Crystal record: Y3Si2Cl (P-3m1)

Y3Si2Cl was derived from Y3Si2I (P-3m1; itself a randomly generated crystal) by replacing I by Cl.

How was it computed?
We optimised the atoms and lattice with plane-wave PBEsol in GPAW, keeping the symmetry. For comparison we relaxed it with the machine-learned potential PET-OMAD-S.

Computing times, on virtual CPUs of a shared server
Method | k-points | One run
PBEsol (GPAW) | 11×11×4 | 2.2 min on 2 CPUs
PET-OMAD-S | n/a | under 1 s on 1 CPU
One run is the wall time to compute the 6-atom cell from scratch, at fixed geometry with those k-points, plus any analysis of its bands, orbitals and charges, which differs between methods.

The density of states is a broadened average over interpolated bands, and can be 20% or more from the value at the Fermi level itself. The k-mesh alone can make changes of about 3% in the density of states, so its trend here is hardly resolved.

Where are the atoms?
The crystal is trigonal (P-3m1). Its primitive cell in extended XYZ format, in Å:
6
Lattice="4.0602 0 0 -2.0301 3.5162 0 0 0 9.8661" pbc="T T T"
Si 2.03 1.172 6.612
Si 0 2.344 3.254
Y 0 2.344 8.082
Y 0 0 4.933
Y 2.03 1.172 1.784
Cl 0 0 0

What does the calculation predict?
Property | Method and value
Formation energy (eV/atom) | PBEsol gives −1.029, PET-OMAD-S gives −1.034
Volume per atom (Å³) | PBEsol gives 23.48, PET-OMAD-S gives 23.66
Bulk modulus (GPa) | PET-OMAD-S gives 56
Density of states at E_F (states/eV per atom) | PBEsol gives 0.34

It has no band gap in PBEsol, and the states at the Fermi level are mainly Y d and Si p.

What is known of its stability?
At 0 K, PET-OMAD-S finds no imaginary vibration in a supercell of 24 atoms.